Relaxed surfaces of Sc2Ni21B6 (Fm-3m)

Miller indices refer to the conventional cell with roughly a = 10.6 Å. A slab's termination, or an adsorbate's site, needn't be the most stable one. Unless it was free, the lattice is the bulk crystal's, which may come from another functional.

A (111) slab (12 B, 42 Ni and 4 Sc atoms, net moment 6.5 μB), relaxed in r2SCAN with the first 29 atoms held:
58
Lattice="7.3987 0 0 -3.6994 6.4075 0 0 0 26.038" pbc="T T F"
Ni 2.459 0.005 6.299
Ni 4.939 0.005 6.299
Ni 1.234 2.127 6.299
Ni 6.164 2.127 6.299
Ni 0 4.272 6.283
Ni 2.474 4.275 6.299
Ni 4.924 4.275 6.299
Ni 0 0 6.995
Sc 3.699 2.136 7.484
B 0 1.91 7.861
B -2.045 5.452 7.861
B 2.045 5.452 7.861
Ni -1.256 3.547 8.256
Ni 1.256 3.547 8.256
Ni 0 5.721 8.256
Ni 1.703 0.983 8.527
Ni 5.696 0.983 8.527
Ni 3.699 4.441 8.527
Ni 0 1.958 9.913
Ni -2.004 5.429 9.913
Ni 2.004 5.429 9.913
Ni 3.699 0.692 10.198
Ni 2.449 2.858 10.198
Ni 4.95 2.858 10.198
B 1.696 0.979 10.605
B 5.703 0.979 10.605
B 3.699 4.449 10.605
Sc 0 4.272 10.731
Ni 0 0 11.297
Ni -1.197 2.131 12.241
Ni 1.197 2.131 12.241
Ni -2.453 4.305 12.241
Ni 2.453 4.305 12.241
Ni -1.256 6.379 12.241
Ni 1.256 6.379 12.241
Ni 3.699 2.136 12.253
Ni 0 4.272 13.177
Sc 0 0 13.771
B -1.705 3.287 13.863
B 1.705 3.287 13.863
B 0 6.24 13.863
Ni 2.448 1.413 14.301
Ni 4.951 1.413 14.301
Ni 3.699 3.581 14.301
Ni 0 2.32 14.558
Ni -1.69 5.247 14.558
Ni 1.69 5.247 14.558
Ni -1.742 3.266 15.945
Ni 1.742 3.266 15.945
Ni 0 6.283 15.945
Ni 1.23 0.71 16.26
Ni 6.169 0.71 16.26
Ni 3.699 4.987 16.26
B 0 2.365 16.583
B -1.651 5.225 16.583
B 1.651 5.225 16.583
Sc 3.699 2.136 16.826
Ni 0 4.272 17.207

A (111) slab with CH3 added as an adsorbate (12 B, 1 C, 3 H, 42 Ni and 4 Sc atoms, net moment 6.5 μB), relaxed in r2SCAN with the first 29 atoms held:
62
Lattice="7.3987 0 0 -3.6994 6.4075 0 0 0 26.038" pbc="T T F"
Ni 0 4.272 6.326
Sc 3.699 2.136 6.712
B 0 2.364 6.951
B -1.652 5.225 6.951
B 1.652 5.225 6.951
Ni 1.23 0.71 7.28
Ni 6.169 0.71 7.28
Ni 3.699 4.987 7.28
Ni -1.741 3.266 7.588
Ni 1.741 3.266 7.588
Ni 0 6.282 7.588
Ni 0 2.316 8.976
Ni -1.693 5.249 8.976
Ni 1.693 5.249 8.976
Ni 2.449 1.414 9.24
Ni 4.949 1.414 9.24
Ni 3.699 3.579 9.24
B -1.696 3.292 9.661
B 1.696 3.292 9.661
B 0 6.23 9.661
Sc 0 0 9.787
Ni 0 4.272 10.353
Ni -1.198 2.136 11.297
Ni 1.198 2.136 11.297
Ni 3.699 2.136 11.297
Ni -2.449 4.302 11.297
Ni 2.449 4.302 11.297
Ni -1.251 6.377 11.297
Ni 1.251 6.377 11.297
Ni 0.001 0.001 12.232
Sc -0.001 4.271 12.804
B 1.698 0.98 12.93
B 5.703 0.98 12.931
B 3.7 4.449 12.931
Ni 4.94 2.852 13.348
Ni 3.702 0.704 13.354
Ni 2.461 2.854 13.354
Ni 0.003 1.957 13.617
Ni -2.003 5.432 13.617
Ni 2.008 5.431 13.613
Ni 1.699 0.981 15.002
Ni 5.702 0.984 15.016
Ni 3.703 4.446 15.015
Ni -1.248 3.551 15.266
Ni 1.245 3.551 15.284
Ni -0.001 5.71 15.284
B -0.013 1.908 15.678
B -2.053 5.442 15.678
B 2.046 5.453 15.659
Sc 3.712 2.143 16.038
Ni 3.697 6.406 16.535
Ni 2.478 0.043 17.213
Ni 1.277 2.124 17.213
Ni 2.447 4.279 17.229
Ni 1.23 6.387 17.229
Ni 6.153 2.102 17.265
Ni -0.034 4.252 17.329
Ni 4.897 4.278 17.265
C -1.414 3.456 18.795
H 5.944 2.411 19.188
H 5.06 3.945 19.187
H -0.567 3.945 19.311

A (111) slab with CH3 added as an adsorbate (12 B, 1 C, 3 H, 42 Ni and 4 Sc atoms, net moment 6 μB), relaxed in r2SCAN with the first 29 atoms held:
62
Lattice="7.3987 0 0 -3.6994 6.4075 0 0 0 26.038" pbc="T T F"
Ni 0 4.272 6.326
Sc 3.699 2.136 6.712
B 0 2.364 6.951
B -1.652 5.225 6.951
B 1.652 5.225 6.951
Ni 1.23 0.71 7.28
Ni 6.169 0.71 7.28
Ni 3.699 4.987 7.28
Ni -1.741 3.266 7.588
Ni 1.741 3.266 7.588
Ni 0 6.282 7.588
Ni 0 2.316 8.976
Ni -1.693 5.249 8.976
Ni 1.693 5.249 8.976
Ni 2.449 1.414 9.24
Ni 4.949 1.414 9.24
Ni 3.699 3.579 9.24
B -1.696 3.292 9.661
B 1.696 3.292 9.661
B 0 6.23 9.661
Sc 0 0 9.787
Ni 0 4.272 10.353
Ni -1.198 2.136 11.297
Ni 1.198 2.136 11.297
Ni 3.699 2.136 11.297
Ni -2.449 4.302 11.297
Ni 2.449 4.302 11.297
Ni -1.251 6.377 11.297
Ni 1.251 6.377 11.297
Ni 0 -0.001 12.231
Sc 0.001 4.272 12.801
B 1.697 0.982 12.929
B 5.699 0.979 12.927
B 3.699 4.447 12.929
Ni 4.941 2.851 13.35
Ni 3.7 0.701 13.353
Ni 2.46 2.851 13.352
Ni -0.003 1.953 13.618
Ni -2.004 5.431 13.621
Ni 2.007 5.432 13.621
Ni 1.702 0.989 15.007
Ni 5.694 0.985 15.01
Ni 3.694 4.437 15.006
Ni -1.242 3.54 15.273
Ni 1.257 3.548 15.275
Ni 0.011 5.728 15.295
B -0.013 1.917 15.678
B -2.044 5.445 15.666
B 2.033 5.462 15.685
Sc 3.703 2.137 16.061
Ni 0.001 -0.001 16.505
Ni 2.429 0.001 17.231
Ni 1.235 2.129 17.224
Ni -0.003 4.263 17.23
Ni 2.474 4.263 17.229
Ni 4.909 4.291 17.229
Ni 4.917 0.019 17.303
Ni 6.101 2.148 17.282
C 5.407 1.271 18.905
H 4.962 0.235 19.064
H 4.699 1.935 19.402
H 6.342 1.227 19.472
